Relaxed surfaces of Ca4Ba4Sr4H5F19 (P-42m)

Miller indices refer to the conventional cell with roughly a = 5.8 Å, c = 17.7 Å. A slab's termination, or an adsorbate's site, needn't be the most stable one. Unless it was free, the lattice is the bulk crystal's, which may come from another functional.

A (113) slab (16 Ba, 16 Ca, 76 F, 20 H and 16 Sr atoms), relaxed in r2SCAN with the first 68 atoms held:
144
Lattice="8.1928 0 0 4.0964 21.5396 0 0 0 27.9242" pbc="T T F"
F 4.096 7.264 11.439
F 8.193 7.264 11.439
F 6.145 10.819 11.414
F 10.241 10.819 11.414
H 6.145 18.034 11.439
H 10.241 18.034 11.439
F 2.048 3.709 11.463
F 6.145 3.709 11.463
F 4.096 14.695 11.613
F 8.193 14.677 11.601
Ba 2.053 1.188 12.205
Ba 6.14 1.188 12.205
Ca 4.096 19.141 12.187
Ca 8.193 19.121 12.216
Sr 4.096 4.899 12.289
Sr 8.193 4.898 12.29
Sr 2.049 8.461 12.27
Sr 6.144 8.461 12.27
Ba 4.096 12.175 12.35
Ba 8.193 12.169 12.358
Ca 6.162 15.768 12.358
Ca 10.223 15.768 12.358
F 6.145 20.204 12.946
F 10.241 20.204 12.946
F 4.096 2.542 13.146
F 8.193 2.538 13.144
H 2.048 6.095 13.121
H 6.145 6.095 13.121
F 8.193 9.649 13.096
F 4.096 9.653 13.098
H 4.096 16.865 13.121
F 8.193 16.865 13.121
F 6.145 13.527 13.296
F 10.241 13.527 13.296
F 4.096 19.035 14.629
F 8.193 19.054 14.641
F 2.048 1.372 14.827
F 6.145 1.372 14.827
F 4.096 4.927 14.803
F 8.193 4.927 14.803
F 2.048 8.482 14.779
F 6.145 8.482 14.779
H 6.145 15.697 14.803
H 10.241 15.697 14.803
F 4.096 12.34 14.965
F 8.193 12.358 14.978
Sr 2.047 6.123 15.634
Sr 6.145 6.123 15.634
Ca 4.096 16.784 15.58
Ca 8.193 16.804 15.551
Ba 6.14 20.39 15.57
Ba 10.246 20.39 15.57
Sr 4.096 2.561 15.655
Sr 8.193 2.562 15.653
Ba 4.096 9.832 15.723
Ba 8.193 9.837 15.715
Ca 6.127 13.43 15.723
Ca 10.259 13.43 15.723
F 6.145 17.866 16.31
F 10.241 17.866 16.31
F 4.096 0.201 16.508
F 8.193 0.205 16.511
H 2.048 3.758 16.485
H 6.145 3.758 16.485
F 4.096 7.312 16.46
F 8.193 7.316 16.463
F 4.096 14.528 16.485
H 8.193 14.528 16.485
F 4.096 2.067 8.137
F 8.193 2.059 8.138
F 2.048 6.133 8.058
F 6.145 6.133 8.058
F 6.145 13.191 8.065
F 10.24 13.191 8.065
F 4.096 9.632 8.154
F 8.193 9.633 8.155
H 6.155 20.225 8.226
H 10.23 20.225 8.226
F 4.096 17.084 8.277
F 8.193 17.113 8.308
Ba 2.047 3.548 8.779
Ba 6.146 3.548 8.779
Sr 4.096 7.267 8.939
Sr 8.193 7.267 8.94
Sr 6.146 10.835 8.931
Sr 10.24 10.835 8.931
Ba 4.096 14.558 8.905
Ba 8.193 14.564 8.895
Ca 4.096 21.405 9.025
Ca 8.193 21.413 9.026
Ca 6.132 18.052 9.145
Ca 10.254 18.052 9.145
F 2.048 0.981 9.644
F 6.145 0.981 9.644
F 4.096 12.046 9.737
F 8.193 12.05 9.739
F 4.096 4.873 9.756
F 8.193 4.873 9.756
H 2.048 8.449 9.783
H 6.145 8.449 9.783
F 4.096 19.175 9.891
H 8.193 19.171 9.916
F 6.146 15.83 9.955
F 10.24 15.83 9.955
F 4.096 21.387 11.33
F 8.193 21.365 11.327
F 6.148 11.198 16.603
F 10.237 11.198 16.603
H 6.132 13.395 18.015
H 10.253 13.395 18.015
F 4.096 16.746 17.981
F 8.193 16.727 17.963
F 4.096 2.56 18.153
F 8.193 2.56 18.153
F 2.051 6.157 18.17
F 6.142 6.157 18.17
F 6.145 20.522 18.186
F 10.241 20.522 18.186
F 8.193 10.002 18.265
F 4.096 10.055 18.282
Ca 4.096 14.509 18.775
Ca 8.193 14.485 18.772
Ca 6.18 11.169 18.901
Ca 10.206 11.169 18.901
Sr 4.096 0.169 18.99
Sr 8.193 0.168 18.993
Sr 2.05 3.773 19.001
Sr 6.143 3.773 19.001
Ba 6.15 17.99 19.025
Ba 10.236 17.99 19.025
Ba 4.096 7.5 19.148
Ba 8.193 7.477 19.149
F 8.193 12.326 19.559
F 6.148 15.444 19.63
F 10.237 15.444 19.63
H 4.096 12.351 19.716
F 2.041 8.978 19.804
F 6.152 8.978 19.804
F 4.096 19.356 19.834
F 8.193 19.361 19.839
H 2.049 1.377 19.906
H 6.144 1.377 19.906
F 4.096 4.914 19.855
F 8.193 4.903 19.857

A (113) slab (16 Ba, 16 Ca, 76 F, 20 H and 16 Sr atoms), relaxed in r2SCAN with the first 60 atoms held:
144
Lattice="8.1928 0 0 4.0964 21.5396 0 0 0 29.257" pbc="T T F"
F 4.096 14.361 12.597
F 8.193 14.379 12.61
F 2.048 3.807 12.747
F 6.145 3.807 12.747
F 4.096 0.252 12.772
F 8.193 0.252 12.772
H 6.145 11.022 12.772
H 10.241 11.022 12.772
F 6.145 18.237 12.796
F 10.241 18.237 12.796
F 4.096 7.665 12.933
F 8.193 7.684 12.946
Ca 4.096 12.11 13.549
Ca 8.193 12.13 13.52
Ba 6.14 15.716 13.538
Ba 10.246 15.716 13.538
Sr 2.047 1.449 13.603
Sr 6.145 1.449 13.603
Sr 4.096 19.427 13.622
Sr 8.193 19.426 13.623
Ba 4.096 5.158 13.691
Ba 8.193 5.163 13.683
Ca 2.066 8.756 13.691
Ca 6.127 8.756 13.691
F 6.145 13.192 14.279
F 10.241 13.192 14.279
F 4.096 2.637 14.428
F 8.193 2.641 14.431
F 4.096 9.854 14.454
H 8.193 9.854 14.454
F 4.096 17.07 14.479
F 8.193 17.066 14.476
H 6.145 20.623 14.454
H 10.241 20.623 14.454
F 2.048 6.515 14.629
F 6.145 6.515 14.629
F 4.096 12.042 15.974
F 8.193 12.024 15.961
F 2.048 1.47 16.112
F 6.145 1.47 16.112
H 2.048 8.685 16.136
H 6.145 8.685 16.136
F 4.096 19.455 16.136
F 8.193 19.455 16.136
F 6.145 15.9 16.16
F 10.241 15.9 16.16
F 4.096 5.346 16.31
F 8.193 5.328 16.298
Ca 4.096 9.793 16.884
Ca 8.193 9.773 16.913
Ba 6.149 13.378 16.902
Ba 10.236 13.378 16.902
Ba 4.096 2.826 17.048
Sr 4.096 17.089 16.987
Sr 8.193 17.09 16.986
Sr 6.145 20.651 16.967
Sr 10.24 20.651 16.967
Ba 8.193 2.82 17.055
Ca 2.031 6.419 17.055
Ca 6.162 6.419 17.055
F 2.053 8.878 8.878
F 6.144 6.159 9.345
F 2.05 6.003 9.411
F 4.094 16.606 9.445
F 10.241 20.647 9.391
F 6.145 20.654 9.393
F 4.106 2.586 9.512
F 8.183 2.587 9.512
H 10.245 13.19 9.539
H 6.138 13.31 9.529
F 8.195 16.596 9.452
F 4.266 10.196 9.692
F 8.009 10.167 9.65
Ba 4.025 7.627 10.061
Ba 8.266 7.621 10.061
Ba 10.24 18.048 10.076
Ba 6.146 18.05 10.074
Sr 4.102 0.249 10.248
Sr 8.188 0.249 10.246
Sr 6.143 3.893 10.234
Ca 10.229 10.758 10.169
Sr 2.049 3.815 10.258
Ca 4.096 14.344 10.317
Ca 8.196 14.331 10.319
Ca 6.151 11.067 10.513
F 10.243 15.543 11.002
F 6.143 15.572 11.018
F 4.106 5.016 11.124
F 8.183 5.016 11.12
F 4.095 19.394 11.127
F 8.194 19.395 11.128
H 2.048 1.388 11.17
H 6.145 1.406 11.166
F 6.143 8.781 11.348
H 4.191 12.212 11.293
F 8.108 12.214 11.271
F 2.047 8.777 11.473
F 8.192 7.51 17.826
F 6.142 10.868 17.803
F 10.244 10.869 17.804
F 4.096 0.319 17.925
H 4.097 7.518 17.855
F 4.096 14.745 17.914
F 8.193 14.749 17.918
H 6.145 18.32 17.91
H 10.24 18.319 17.91
F 8.193 0.352 17.991
F 1.997 4.12 18.059
F 6.196 4.121 18.058
H 2.074 6.392 19.396
H 6.118 6.393 19.397
F 4.096 9.718 19.405
F 8.193 9.708 19.392
F 4.096 17.1 19.541
F 8.192 17.095 19.546
F 6.145 13.513 19.578
F 10.24 13.513 19.579
F 6.163 20.67 19.586
F 10.222 20.67 19.585
F 4.096 3.085 19.682
Ca 4.097 7.577 20.124
Ca 8.193 7.551 20.074
Ca 2.248 4.302 20.276
Ca 5.944 4.302 20.276
Ba 6.147 11.01 20.411
Ba 10.239 11.01 20.411
Sr 4.096 14.689 20.353
Sr 8.193 14.682 20.357
Sr 6.161 18.245 20.371
Sr 10.225 18.245 20.371
Ba 4.097 0.466 20.457
Ba 8.193 0.275 20.568
H 8.193 4.934 20.714
F 1.848 2.089 20.82
F 6.345 2.09 20.82
F 2.017 8.394 21.018
F 6.176 8.394 21.019
F 4.096 5.407 21.065
F 4.096 12.355 21.254
F 8.193 12.354 21.258
H 6.15 15.906 21.305
H 10.235 15.907 21.305
F 4.096 19.38 21.3
F 8.193 19.488 21.253

A (112) slab (12 Ba, 12 Ca, 57 F, 15 H and 12 Sr atoms), relaxed in r2SCAN with the first 48 atoms held:
108
Lattice="8.1928 0 0 0 19.4949 0 0 0 27.5888" pbc="T T F"
F 2.048 17.588 11.506
F 6.145 17.588 11.506
F 2.048 8.08 11.617
F 6.145 8.08 11.617
Ca 2.031 13.118 11.693
Ca 6.162 13.118 11.693
F 0 4.583 12.255
F 4.096 4.583 12.255
Ba 0 9.573 12.314
Ba 4.096 9.577 12.305
F 0 14.33 12.255
H 4.096 14.33 12.255
F 2.048 1.085 12.892
F 6.145 1.085 12.892
Sr 2.049 5.905 12.867
Sr 6.144 5.905 12.867
F 2.048 11.072 13.003
F 6.145 11.072 13.003
F 0 16.748 13.374
F 4.096 16.728 13.365
Sr 0 2.4 13.502
Sr 4.096 2.4 13.5
F 0 7.218 13.475
F 4.096 7.222 13.477
H 2.048 3.722 14.113
H 6.145 3.722 14.113
H 2.048 13.469 14.113
H 6.145 13.469 14.113
Ba 2.053 18.225 14.058
Ba 6.14 18.225 14.058
F 0 0.222 14.749
Ca 0 14.69 14.659
Ca 4.096 14.675 14.691
F 4.096 0.226 14.751
F 0 10.211 14.861
F 4.096 10.191 14.852
F 2.048 15.867 15.223
F 6.145 15.867 15.223
F 2.048 6.359 15.334
F 6.145 6.359 15.334
Ca 2.066 11.396 15.41
Ca 6.127 11.396 15.41
F 0 2.861 15.972
F 4.096 2.861 15.972
Ba 0 7.856 16.022
Ba 4.096 7.851 16.031
H 0 12.609 15.972
F 4.096 12.609 15.972
F 2.051 9.765 7.868
F 6.142 9.765 7.868
F 0 6.327 8.6
F 4.096 6.327 8.601
Ba 0 11.246 8.581
Ba 4.096 11.259 8.592
F 2.048 2.891 9.103
F 6.145 2.891 9.103
Sr 2.049 7.627 9.166
Sr 6.144 7.627 9.166
F 2.042 12.483 9.375
F 6.151 12.483 9.375
F 4.096 8.973 9.748
Sr 0 4.137 9.797
Sr 4.096 4.136 9.796
F 0 8.97 9.75
F 0 18.415 9.827
F 4.096 18.422 9.821
Ba 2.047 0.46 10.263
Ba 6.146 0.46 10.263
H 2.049 5.455 10.421
H 6.144 5.455 10.421
H 2.057 15.189 10.513
H 6.136 15.189 10.513
F 0 1.941 11.009
F 4.096 1.94 11.008
F 0 11.872 11.118
F 4.096 11.89 11.122
Ca 0 16.393 11.096
Ca 4.096 16.404 11.09
Sr 2.048 4.204 16.599
Sr 6.145 4.204 16.599
F 2.041 9.408 16.62
F 6.152 9.408 16.62
F 2.049 18.853 16.602
F 6.144 18.853 16.602
F 0 15.124 17.021
F 4.096 15.132 17.038
Sr 0 0.678 17.195
Sr 4.096 0.678 17.198
F 0 5.427 17.191
F 4.096 5.43 17.198
H 2.057 11.88 17.623
H 6.136 11.88 17.623
H 2.048 1.987 17.904
H 6.145 1.987 17.904
Ba 2.046 16.551 17.865
Ba 6.147 16.551 17.865
Ca 0 13.131 18.195
Ca 4.096 13.131 18.203
F 0 18.01 18.449
F 4.096 18.006 18.446
F 4.096 8.909 18.538
F 0 8.795 18.554
Ca 2.008 10.017 18.783
Ca 6.185 10.017 18.783
F 2.044 14.15 18.88
F 6.148 14.15 18.88
F 0 11.244 19.394
H 4.096 11.3 19.56

A (111) slab (12 Ba, 12 Ca, 57 F, 15 H and 12 Sr atoms), relaxed in r2SCAN with the first 36 atoms held:
108
Lattice="8.1928 0 0 4.0964 18.1579 0 0 0 27.1763" pbc="T T F"
F 4.096 1.65 11.891
F 8.193 1.672 11.896
F 6.145 10.986 11.95
F 10.241 10.986 11.95
Ba 2.053 3.257 12.263
Ba 6.14 3.257 12.263
Ba 4.096 12.589 12.327
Ba 8.193 12.592 12.317
F 4.096 4.864 12.635
F 8.193 4.859 12.634
F 6.145 14.198 12.694
F 10.241 14.198 12.694
F 4.096 7.693 13.29
F 8.193 7.693 13.29
H 6.145 16.772 13.29
H 10.241 16.772 13.29
Sr 6.145 9.112 13.619
Sr 10.24 9.112 13.619
Ca 4.096 18.078 13.574
Ca 8.193 18.07 13.609
F 2.048 1.188 13.886
F 6.145 1.188 13.886
F 4.096 10.522 13.945
F 8.193 10.526 13.946
F 2.048 4.4 14.63
F 6.145 4.4 14.63
F 4.096 13.735 14.689
F 8.193 13.714 14.684
Sr 4.096 5.811 14.958
Sr 8.193 5.811 14.956
Ca 6.162 15.008 14.984
Ca 10.223 15.008 14.984
H 2.048 7.231 15.286
H 6.145 7.231 15.286
H 4.096 16.31 15.286
F 8.193 16.31 15.286
F 6.147 11.866 7.894
F 10.238 11.866 7.894
F 4.096 2.359 8.048
F 8.193 2.353 8.058
Ba 2.047 3.985 8.237
Ba 6.146 3.985 8.237
Ba 4.096 13.447 8.293
Ba 8.193 13.46 8.3
F 4.096 5.479 8.513
F 8.193 5.481 8.512
F 6.14 14.845 8.804
F 10.246 14.845 8.804
F 4.096 8.727 9.34
F 8.193 8.727 9.343
H 6.149 17.71 9.482
H 10.236 17.71 9.482
Sr 6.145 10.055 9.645
Sr 10.241 10.055 9.645
Ca 4.096 0.792 9.79
Ca 8.193 0.782 9.799
F 4.096 11.511 9.928
F 8.193 11.513 9.925
F 2.048 2.129 9.958
F 6.144 2.129 9.958
F 2.049 5.249 10.504
F 6.144 5.249 10.504
F 4.096 14.571 10.64
F 8.193 14.591 10.642
Sr 4.096 6.71 10.812
Sr 8.193 6.708 10.813
Ca 6.13 15.868 10.966
Ca 10.256 15.868 10.966
H 2.048 8.111 11.257
H 6.145 8.111 11.257
F 4.096 17.17 11.366
H 8.193 17.171 11.372
F 4.096 0.827 15.838
F 8.193 0.815 15.824
F 6.149 10.056 15.973
F 10.236 10.056 15.973
Ba 2.045 2.345 16.4
Ba 6.148 2.345 16.4
Ba 4.096 11.604 16.452
Ba 8.193 11.619 16.467
F 6.134 13.27 16.622
F 10.252 13.27 16.622
F 4.096 3.966 16.683
F 8.193 3.97 16.683
H 6.156 15.884 17.061
H 10.23 15.884 17.061
F 4.096 6.742 17.271
F 8.193 6.744 17.27
Ca 4.096 17.238 17.357
Ca 8.193 17.241 17.368
Sr 2.047 8.199 17.613
Sr 6.146 8.199 17.613
F 2.044 0.166 17.814
F 6.148 0.166 17.814
F 4.096 9.478 18.008
F 8.193 9.485 18.018
F 8.193 13.167 18.634
Ca 6.103 14.339 18.596
Ca 10.282 14.339 18.596
F 4.096 13.064 18.672
F 2.047 3.646 18.765
F 6.146 3.646 18.765
Sr 4.096 4.968 18.884
Sr 8.193 4.97 18.885
F 4.096 15.639 18.932
H 8.193 15.722 19.071
H 2.048 6.405 19.397
H 6.145 6.405 19.397
